Relaxed structures from a DFT study of Sn on B's site at the coherent twin boundary on (111) in BN (F-43m)

They can include metastable forms and reference structures, such as a clean host or a free molecule. Learned potentials proposed many of the starting structures, and made any amorphous part.

A guest at one site (B191N192Sn, charge +1), relaxed in r2SCAN:
384
Lattice="7.6573 -4.4209 0 0 8.8419 0 0 0 33.382" pbc="T T T"
N 3.82 -2.205 1.514
N 6.379 -2.211 1.52
N 0 0 1.526
N 2.553 0.002 1.52
N 5.105 0 1.525
N 1.278 2.21 1.52
N 3.838 2.216 1.514
N 6.383 2.209 1.52
N 0 4.41 1.514
N 2.553 4.421 1.525
N 5.105 4.423 1.52
N 1.275 6.63 1.52
B 5.089 -2.938 2.016
B 1.277 -0.738 2.03
B 3.826 -0.734 2.033
B 6.38 -0.742 2.033
B 0 1.475 2.03
B 2.569 1.483 2.016
B 5.11 1.475 2.033
B 1.278 3.679 2.033
B 3.832 3.687 2.033
B 6.38 3.683 2.03
B 0 5.875 2.016
B 2.548 5.896 2.033
N 5.071 -2.928 3.57
N 1.279 -0.738 3.617
N 3.824 -0.729 3.613
N 6.377 -0.746 3.613
N 0 1.476 3.617
N 2.587 1.493 3.57
N 5.115 1.474 3.613
N 1.281 3.675 3.613
N 3.834 3.692 3.613
N 6.379 3.683 3.617
N 0 5.855 3.57
N 2.543 5.895 3.613
B 6.319 -3.648 4.071
B 2.553 -1.474 4.131
B 5.089 -1.461 4.123
B 3.848 0.745 4.123
B 6.379 0.716 4.123
B 1.338 0.772 4.071
B 0 2.947 4.131
B 5.105 2.947 4.131
B 2.569 2.96 4.123
B 1.279 5.137 4.123
B 3.81 5.166 4.123
B 0 7.297 4.071
N 6.123 -3.535 5.604
N 1.535 0.886 5.604
N 0 7.07 5.604
N 2.542 -1.468 5.71
N 5.067 -1.436 5.713
N 6.368 0.685 5.713
N 3.88 0.751 5.713
N 0 2.935 5.71
N 2.591 2.984 5.713
N 5.116 2.953 5.71
N 1.29 5.106 5.713
N 3.778 5.172 5.713
B 3.811 -2.2 6.244
B 6.316 -2.144 6.228
Sn 0 0 6.246
B 2.643 0.023 6.228
B 5.105 0 6.24
B 6.357 2.121 6.228
B 3.847 2.221 6.244
B 1.342 2.277 6.228
B 0 4.4 6.244
B 2.553 4.421 6.24
B 5.015 4.444 6.228
B 1.301 6.542 6.228
N 3.824 -2.208 7.812
N 6.376 -2.214 7.814
N 2.553 0.006 7.814
N 5.105 0 7.814
N 1.282 2.207 7.814
N 3.834 2.213 7.812
N 6.387 2.207 7.814
N 0 4.415 7.812
N 2.553 4.421 7.814
N 5.105 4.427 7.814
N 1.271 6.628 7.814
N 0 0 8.128
B 5.098 -2.943 8.354
B 1.308 -0.755 8.439
B 3.834 -0.737 8.352
B 6.379 -0.733 8.352
B 0 1.51 8.439
B 2.56 1.478 8.354
B 5.103 1.469 8.352
B 1.279 3.688 8.352
B 3.824 3.684 8.352
B 6.35 3.666 8.439
B 0 5.886 8.354
B 2.555 5.89 8.352
N 5.106 -2.948 9.925
N 3.832 -0.737 9.921
N 6.38 -0.734 9.921
N 2.552 1.473 9.925
N 5.103 1.471 9.921
N 1.278 3.687 9.921
N 3.826 3.683 9.921
N 0 5.896 9.925
N 2.555 5.892 9.921
N 1.302 -0.751 9.974
N 0 1.502 9.974
N 6.356 3.67 9.974
B 3.83 -2.211 10.455
B 6.375 -2.199 10.474
B 0 0 10.491
B 2.566 0 10.474
B 5.105 0 10.454
B 1.283 2.222 10.474
B 3.828 2.21 10.455
B 6.375 2.199 10.474
B 0 4.422 10.455
B 2.553 4.421 10.454
B 5.092 4.42 10.474
B 1.283 6.62 10.474
N 3.828 -2.21 12.008
N 6.376 -2.207 12.018
N 0 0 12.023
N 2.559 0.003 12.018
N 5.105 0 12.008
N 1.282 2.214 12.018
N 3.83 2.211 12.008
N 6.381 2.204 12.018
N 0 4.419 12.008
N 2.553 4.421 12.008
N 5.099 4.424 12.018
N 1.277 6.625 12.018
B 6.377 -3.682 12.545
B 2.554 -1.475 12.541
B 5.102 -1.472 12.54
B 1.281 0.739 12.545
B 3.832 0.738 12.54
B 6.381 0.733 12.54
B 0 2.949 12.541
B 2.556 2.949 12.54
B 5.104 2.946 12.541
B 1.277 5.154 12.54
B 3.826 5.159 12.54
B 0 7.363 12.545
N 6.38 -3.684 14.092
N 2.553 -1.474 14.09
N 5.103 -1.473 14.09
N 1.278 0.737 14.092
N 3.831 0.738 14.09
N 6.382 0.735 14.09
N 0 2.947 14.09
N 2.555 2.948 14.09
N 5.105 2.947 14.09
N 1.276 5.156 14.09
N 3.827 5.159 14.09
N 0 7.367 14.092
B 5.104 -2.946 14.616
B 1.277 -0.737 14.616
B 3.829 -0.736 14.616
B 6.381 -0.737 14.616
B 0 1.474 14.616
B 2.554 1.474 14.616
B 5.106 1.473 14.616
B 1.277 3.684 14.616
B 3.829 3.685 14.616
B 6.381 3.684 14.616
B 0 5.893 14.616
B 2.552 5.894 14.616
N 5.105 -2.947 16.168
N 1.277 -0.737 16.168
N 3.829 -0.737 16.168
N 6.381 -0.737 16.168
N 0 1.474 16.168
N 2.553 1.474 16.168
N 5.106 1.474 16.168
N 1.277 3.684 16.168
N 3.829 3.684 16.168
N 6.381 3.684 16.168
N 0 5.894 16.168
N 2.552 5.894 16.168
B 3.829 -2.21 16.692
B 6.381 -2.211 16.692
B 0 0 16.691
B 2.553 0 16.692
B 5.105 0 16.692
B 1.277 2.21 16.692
B 3.829 2.211 16.692
B 6.382 2.21 16.692
B 0 4.42 16.692
B 2.553 4.421 16.692
B 5.105 4.421 16.692
B 1.276 6.631 16.692
N 3.829 -2.211 18.245
N 6.381 -2.211 18.245
N 0 0 18.245
N 2.553 0 18.245
N 5.105 0 18.245
N 1.277 2.21 18.245
N 3.829 2.21 18.245
N 6.382 2.21 18.245
N 0 4.421 18.245
N 2.553 4.421 18.245
N 5.105 4.421 18.245
N 1.276 6.631 18.245
B 6.381 -3.684 18.767
B 2.553 -1.474 18.767
B 5.105 -1.474 18.767
B 1.277 0.737 18.767
B 3.829 0.737 18.767
B 6.381 0.737 18.767
B 0 2.947 18.767
B 2.553 2.947 18.767
B 5.105 2.947 18.767
B 1.277 5.158 18.767
B 3.829 5.158 18.767
B 0 7.368 18.767
N 6.381 -3.684 20.323
N 2.553 -1.474 20.323
N 5.105 -1.474 20.323
N 1.277 0.737 20.323
N 3.829 0.737 20.323
N 6.381 0.737 20.323
N 0 2.947 20.323
N 2.553 2.947 20.323
N 5.105 2.947 20.323
N 1.277 5.158 20.323
N 3.829 5.158 20.323
N 0 7.368 20.323
B 5.105 -2.947 20.844
B 1.277 -0.737 20.844
B 3.829 -0.737 20.844
B 6.381 -0.737 20.844
B 0 1.473 20.844
B 2.553 1.473 20.844
B 5.105 1.474 20.844
B 1.277 3.684 20.844
B 3.829 3.684 20.844
B 6.381 3.684 20.844
B 0 5.894 20.844
B 2.553 5.894 20.844
N 5.105 -2.947 22.402
N 1.277 -0.737 22.402
N 3.829 -0.737 22.402
N 6.381 -0.737 22.402
N 0 1.473 22.402
N 2.553 1.473 22.402
N 5.105 1.473 22.402
N 1.277 3.684 22.402
N 3.829 3.684 22.402
N 6.381 3.684 22.402
N 0 5.894 22.402
N 2.553 5.894 22.402
B 3.829 -2.211 22.92
B 6.381 -2.211 22.92
B 0 0 22.92
B 2.553 0 22.92
B 5.105 0 22.92
B 1.277 2.21 22.92
B 3.829 2.21 22.92
B 6.381 2.21 22.92
B 0 4.421 22.92
B 2.553 4.421 22.92
B 5.105 4.421 22.92
B 1.277 6.631 22.92
N 3.829 -2.211 24.48
N 6.381 -2.211 24.48
N 0 0 24.48
N 2.553 0 24.48
N 5.105 0 24.48
N 1.277 2.21 24.48
N 3.829 2.21 24.48
N 6.381 2.21 24.48
N 0 4.421 24.48
N 2.553 4.421 24.48
N 5.105 4.421 24.48
N 1.277 6.631 24.48
B 6.381 -3.684 25.001
B 2.553 -1.474 25.001
B 5.105 -1.474 25.001
B 1.277 0.737 25.001
B 3.829 0.737 25.001
B 6.381 0.737 25.001
B 0 2.947 25.001
B 2.553 2.947 25.001
B 5.105 2.947 25.001
B 1.277 5.158 25.001
B 3.829 5.158 25.001
B 0 7.368 25.001
N 6.381 -3.684 26.576
N 2.553 -1.474 26.576
N 5.105 -1.474 26.576
N 1.277 0.737 26.576
N 3.829 0.737 26.576
N 6.381 0.737 26.576
N 0 2.947 26.576
N 2.553 2.947 26.576
N 5.105 2.947 26.576
N 1.277 5.158 26.576
N 3.829 5.158 26.576
N 0 7.368 26.576
B 3.829 -2.211 27.094
B 6.381 -2.211 27.094
B 0 0 27.094
B 2.553 0 27.094
B 5.105 0 27.094
B 1.277 2.21 27.094
B 3.829 2.21 27.094
B 6.381 2.21 27.094
B 0 4.421 27.094
B 2.553 4.421 27.094
B 5.105 4.421 27.094
B 1.276 6.631 27.094
N 3.829 -2.211 28.658
N 6.381 -2.211 28.658
N 0 0 28.657
N 2.553 0 28.658
N 5.105 0 28.658
N 1.277 2.21 28.658
N 3.829 2.21 28.658
N 6.381 2.21 28.658
N 0 4.421 28.658
N 2.553 4.421 28.658
N 5.105 4.421 28.658
N 1.276 6.631 28.658
B 5.105 -2.947 29.172
B 1.276 -0.737 29.171
B 3.829 -0.737 29.172
B 6.381 -0.737 29.172
B 0 1.473 29.171
B 2.553 1.474 29.172
B 5.105 1.473 29.172
B 1.277 3.684 29.172
B 3.829 3.684 29.172
B 6.382 3.684 29.171
B 0 5.894 29.172
B 2.553 5.894 29.172
N 5.105 -2.947 30.739
N 1.276 -0.737 30.738
N 3.829 -0.737 30.739
N 6.381 -0.737 30.739
N 0 1.473 30.738
N 2.553 1.474 30.739
N 5.105 1.474 30.739
N 1.277 3.684 30.739
N 3.829 3.684 30.739
N 6.382 3.684 30.738
N 0 5.894 30.739
N 2.553 5.894 30.739
B 2.552 -1.473 31.249
B 0 2.946 31.249
B 5.106 2.948 31.249
B 6.382 -3.684 31.25
B 5.105 -1.473 31.251
B 1.276 0.737 31.25
B 3.829 0.737 31.251
B 6.381 0.736 31.251
B 2.553 2.947 31.251
B 1.277 5.157 31.251
B 3.829 5.158 31.251
B 0 7.368 31.25
N 6.382 -3.684 32.821
N 2.551 -1.473 32.817
N 5.104 -1.473 32.821
N 1.276 0.737 32.821
N 3.83 0.737 32.821
N 6.381 0.736 32.821
N 0 2.945 32.817
N 2.553 2.948 32.821
N 5.107 2.948 32.817
N 1.276 5.157 32.821
N 3.828 5.158 32.821
N 0 7.368 32.821
B 3.825 -2.208 33.328
B 6.381 -2.211 33.33
B 0 0 33.331
B 2.553 0 33.33
B 5.105 0 33.332
B 1.277 2.21 33.33
B 3.833 2.213 33.328
B 6.381 2.21 33.33
B 0 4.416 33.328
B 2.553 4.421 33.332
B 5.105 4.421 33.33
B 1.276 6.631 33.33

A guest at one site (B191N192Sn, charge +1), relaxed in r2SCAN:
384
Lattice="7.6573 -4.4209 0 0 8.8419 0 0 0 33.382" pbc="T T T"
N 3.828 -2.211 1.529
N 6.381 -2.211 1.529
N -0.001 0 1.529
N 2.552 0 1.529
N 5.104 0 1.529
N 1.276 2.21 1.529
N 3.828 2.21 1.529
N 6.38 2.21 1.529
N 0 4.421 1.529
N 2.552 4.421 1.529
N 5.104 4.421 1.529
N 1.276 6.632 1.529
B 5.105 -2.947 2.042
B 1.276 -0.737 2.043
B 3.828 -0.737 2.043
B 6.381 -0.737 2.042
B 0 1.473 2.043
B 2.552 1.473 2.043
B 5.104 1.473 2.042
B 1.276 3.684 2.043
B 3.828 3.684 2.042
B 6.38 3.684 2.043
B 0 5.895 2.042
B 2.552 5.895 2.042
N 5.105 -2.948 3.609
N 1.276 -0.737 3.611
N 3.828 -0.737 3.61
N 6.381 -0.737 3.609
N 0 1.473 3.611
N 2.552 1.473 3.611
N 5.104 1.473 3.609
N 1.276 3.684 3.61
N 3.828 3.684 3.609
N 6.38 3.684 3.61
N 0 5.895 3.609
N 2.552 5.895 3.609
B 6.381 -3.684 4.122
B 2.552 -1.474 4.122
B 5.105 -1.474 4.121
B 1.276 0.737 4.123
B 3.828 0.737 4.122
B 6.381 0.737 4.119
B 0 2.947 4.122
B 2.552 2.947 4.122
B 5.104 2.947 4.121
B 1.276 5.158 4.121
B 3.828 5.158 4.119
B -0.001 7.368 4.122
N 6.38 -3.684 5.693
N 2.552 -1.474 5.693
N 5.106 -1.474 5.691
N 1.276 0.737 5.694
N 3.828 0.736 5.693
N 6.381 0.737 5.686
N 0 2.947 5.693
N 2.552 2.947 5.693
N 5.103 2.946 5.691
N 7.656 2.947 5.693
N 1.276 5.159 5.691
N 3.828 5.158 5.686
B 6.381 -2.211 6.202
B 2.552 0 6.203
B 5.107 0 6.199
B 7.655 0.002 6.199
B 1.276 2.211 6.203
B 3.828 2.21 6.202
B 6.379 2.208 6.199
B 2.553 4.423 6.199
B 5.101 4.421 6.199
B 7.656 4.421 6.203
B 1.276 6.632 6.202
B 3.83 6.629 6.199
N 6.382 -2.212 7.777
N 2.555 -0.002 7.777
N 5.111 -0.001 7.768
N 7.655 0.006 7.768
N 1.276 2.213 7.777
N 3.826 2.209 7.777
N 6.376 2.206 7.768
N 2.554 4.427 7.768
N 5.098 4.42 7.768
N 7.654 4.419 7.777
N 1.276 6.633 7.777
N 3.832 6.627 7.768
B 7.656 -2.947 8.287
B 3.845 -0.747 8.274
B 6.386 -0.736 8.289
B 2.553 1.474 8.287
B 5.102 1.469 8.289
B 7.654 1.478 8.289
B 1.276 3.704 8.274
B 3.823 3.684 8.289
B 6.363 3.674 8.274
B 2.555 5.899 8.289
B 5.107 5.89 8.289
B 1.276 8.104 8.287
N 3.864 -0.757 9.84
N 1.276 3.725 9.84
N 6.345 3.664 9.84
N 7.654 -2.946 9.887
N 6.391 -0.736 9.881
N 2.554 1.475 9.887
N 5.1 1.464 9.881
N 7.651 1.482 9.881
N 3.818 3.685 9.881
N 2.558 5.903 9.881
N 5.109 5.885 9.881
N 1.276 8.102 9.887
B 2.614 -0.036 10.343
B 1.276 2.282 10.343
B 7.595 4.385 10.343
B 6.381 -2.211 10.402
B 5.124 -0.008 10.395
B 7.654 0.021 10.395
B 3.828 2.21 10.402
B 6.364 2.197 10.395
B 2.555 4.442 10.395
B 5.084 4.413 10.395
B 1.276 6.631 10.402
B 3.845 6.618 10.395
N 2.809 -0.148 11.875
N 1.276 2.507 11.875
N 7.4 4.272 11.875
N 6.39 -2.216 11.98
N 5.156 -0.014 11.983
N 7.643 0.051 11.983
N 3.818 2.205 11.98
N 6.342 2.173 11.983
N 5.053 4.406 11.983
N 2.565 4.472 11.983
N 1.276 6.643 11.98
N 3.866 6.594 11.983
B 5.122 -1.484 12.514
B 7.632 -1.385 12.498
Sn 1.276 0.737 12.525
B 3.918 0.714 12.498
B 6.381 0.737 12.511
B 5.087 2.937 12.514
B 7.592 2.881 12.498
B 2.577 3.036 12.498
B 6.291 5.135 12.498
B 1.276 5.178 12.514
B 3.828 5.158 12.511
B 2.616 7.302 12.498
N 2.557 -1.472 14.084
N 5.109 -1.476 14.082
N 3.828 0.731 14.084
N 6.381 0.737 14.086
N 0.004 2.95 14.084
N 2.548 2.95 14.084
N 5.1 2.945 14.082
N 7.652 2.949 14.084
N 1.276 5.162 14.082
N 3.828 5.158 14.086
N 6.38 5.152 14.084
N 1.276 0.737 14.41
B 3.834 -0.741 14.618
B 6.376 -0.733 14.619
B 5.11 1.475 14.619
B 7.655 1.468 14.619
B 1.276 3.691 14.618
B 3.832 3.688 14.619
B 6.374 3.68 14.618
B 2.553 5.889 14.619
B 5.099 5.896 14.619
B 7.623 -2.928 14.707
B 2.585 1.493 14.707
B 1.276 8.066 14.707
N 5.101 -2.945 16.176
N 7.629 -2.931 16.228
N 3.828 -0.737 16.176
N 6.377 -0.736 16.176
N 2.58 1.49 16.228
N 5.107 1.476 16.176
N 1.276 3.684 16.176
N 3.831 3.685 16.176
N 6.38 3.684 16.176
N 0 5.891 16.176
N 2.552 5.891 16.176
N 1.276 8.073 16.228
B 6.365 -2.202 16.73
B 2.561 -0.006 16.731
B 5.105 0.002 16.706
B 7.654 -0.001 16.706
B 1.276 2.221 16.731
B 3.844 2.219 16.73
B 6.383 2.208 16.706
B 2.554 4.42 16.706
B 5.104 4.423 16.706
B 7.647 4.415 16.731
B 1.276 6.613 16.73
B 3.826 6.629 16.706
N 6.371 -2.205 18.273
N 2.555 -0.002 18.271
N 5.104 0.001 18.26
N 7.656 -0.002 18.26
N 1.276 2.214 18.271
N 3.837 2.216 18.273
N 6.382 2.21 18.26
N 2.553 4.419 18.26
N 5.105 4.422 18.26
N 7.654 4.419 18.271
N 1.276 6.621 18.273
N 3.826 6.631 18.26
B 5.1 -1.471 18.793
B 7.653 -1.471 18.795
B 1.276 0.737 18.795
B 3.832 0.738 18.795
B 6.381 0.737 18.787
B 2.555 2.95 18.795
B 5.109 2.95 18.793
B 7.656 2.943 18.795
B 1.276 5.153 18.793
B 3.828 5.158 18.787
B 6.377 5.159 18.795
B 2.552 7.364 18.795
N 6.379 -3.684 20.343
N 5.101 -1.472 20.343
N 7.656 -1.473 20.343
N 1.276 0.737 20.343
N 3.829 0.737 20.343
N 6.381 0.737 20.34
N 2.553 2.948 20.343
N 5.107 2.949 20.343
N 1.276 5.154 20.343
N 3.828 5.158 20.34
N -0.001 7.367 20.343
N 2.552 7.367 20.343
B 5.103 -2.947 20.868
B 7.656 -2.947 20.868
B 3.828 -0.737 20.869
B 6.379 -0.736 20.868
B 2.553 1.474 20.868
B 5.106 1.474 20.868
B 1.276 3.684 20.869
B 3.829 3.685 20.868
B 6.381 3.684 20.869
B -0.001 5.893 20.868
B 2.552 5.893 20.868
B 1.276 8.104 20.868
N 5.104 -2.947 22.419
N 1.276 -0.737 22.42
N 3.828 -0.737 22.42
N 6.38 -0.737 22.419
N -0.001 1.474 22.42
N 2.552 1.474 22.42
N 5.105 1.474 22.419
N 1.276 3.683 22.42
N 3.829 3.684 22.419
N 6.381 3.684 22.42
N -0.001 5.894 22.419
N 2.552 5.894 22.419
B 3.828 -2.211 22.943
B 6.38 -2.21 22.943
B 0 0 22.944
B 2.552 0 22.944
B 5.104 0 22.943
B 1.276 2.21 22.944
B 3.828 2.211 22.943
B 6.381 2.21 22.943
B -0.001 4.421 22.943
B 2.552 4.421 22.943
B 5.104 4.421 22.943
B 1.276 6.631 22.943
N 3.828 -2.211 24.497
N 6.38 -2.211 24.496
N 0 0 24.497
N 2.552 0 24.497
N 5.104 0 24.497
N 1.276 2.21 24.497
N 3.828 2.21 24.496
N 6.381 2.21 24.497
N -0.001 4.421 24.497
N 2.552 4.421 24.497
N 5.104 4.421 24.497
N 1.276 6.631 24.496
B 6.381 -3.684 25.023
B 2.552 -1.474 25.023
B 5.104 -1.474 25.023
B 1.276 0.737 25.023
B 3.828 0.737 25.023
B 6.381 0.737 25.023
B -0.001 2.947 25.023
B 2.552 2.947 25.023
B 5.104 2.947 25.023
B 1.276 5.158 25.023
B 3.828 5.158 25.023
B 0 7.368 25.023
N 6.381 -3.684 26.592
N 2.552 -1.474 26.592
N 5.104 -1.474 26.592
N 1.276 0.737 26.592
N 3.828 0.737 26.592
N 6.381 0.737 26.592
N -0.001 2.947 26.592
N 2.552 2.947 26.592
N 5.104 2.947 26.592
N 1.276 5.158 26.592
N 3.828 5.158 26.592
N -0.001 7.368 26.592
B 3.828 -2.211 27.115
B 6.381 -2.211 27.115
B -0.001 0 27.115
B 2.552 0 27.115
B 5.104 0 27.115
B 1.276 2.21 27.115
B 3.828 2.21 27.115
B 6.381 2.21 27.115
B -0.001 4.421 27.115
B 2.552 4.421 27.115
B 5.104 4.421 27.115
B 1.276 6.631 27.115
N 3.828 -2.211 28.672
N 6.381 -2.211 28.672
N -0.001 0 28.672
N 2.552 0 28.672
N 5.104 0 28.672
N 1.276 2.21 28.672
N 3.828 2.21 28.672
N 6.381 2.21 28.672
N -0.001 4.421 28.672
N 2.552 4.421 28.672
N 5.104 4.421 28.672
N 1.276 6.631 28.672
B 5.104 -2.947 29.191
B 1.276 -0.737 29.191
B 3.828 -0.737 29.191
B 6.381 -0.737 29.191
B -0.001 1.474 29.191
B 2.552 1.474 29.191
B 5.104 1.474 29.191
B 1.276 3.684 29.191
B 3.828 3.684 29.191
B 6.381 3.684 29.191
B -0.001 5.894 29.191
B 2.552 5.894 29.191
N 5.104 -2.947 30.751
N 1.276 -0.737 30.751
N 3.828 -0.737 30.751
N 6.381 -0.737 30.751
N -0.001 1.474 30.751
N 2.552 1.474 30.751
N 5.104 1.474 30.751
N 1.276 3.684 30.751
N 3.828 3.684 30.751
N 6.381 3.684 30.751
N -0.001 5.894 30.751
N 2.552 5.894 30.751
B 6.381 -3.684 31.268
B 2.552 -1.474 31.268
B 5.104 -1.474 31.268
B 1.276 0.737 31.268
B 3.828 0.737 31.268
B 6.381 0.737 31.268
B 0 2.947 31.268
B 2.552 2.947 31.268
B 5.104 2.947 31.268
B 1.276 5.158 31.268
B 3.828 5.158 31.268
B -0.001 7.368 31.268
N 6.381 -3.684 32.831
N 2.552 -1.474 32.831
N 5.104 -1.474 32.831
N 1.276 0.737 32.831
N 3.828 0.737 32.831
N 6.381 0.737 32.831
N 0 2.947 32.831
N 2.552 2.947 32.831
N 5.104 2.947 32.831
N 1.276 5.158 32.831
N 3.828 5.158 32.831
N -0.001 7.368 32.831
B 3.828 -2.211 33.346
B 6.381 -2.211 33.346
B -0.001 0 33.346
B 2.552 0 33.346
B 5.104 0 33.346
B 1.276 2.21 33.346
B 3.828 2.21 33.346
B 6.38 2.21 33.346
B 0 4.421 33.346
B 2.552 4.421 33.346
B 5.104 4.421 33.346
B 1.276 6.631 33.346
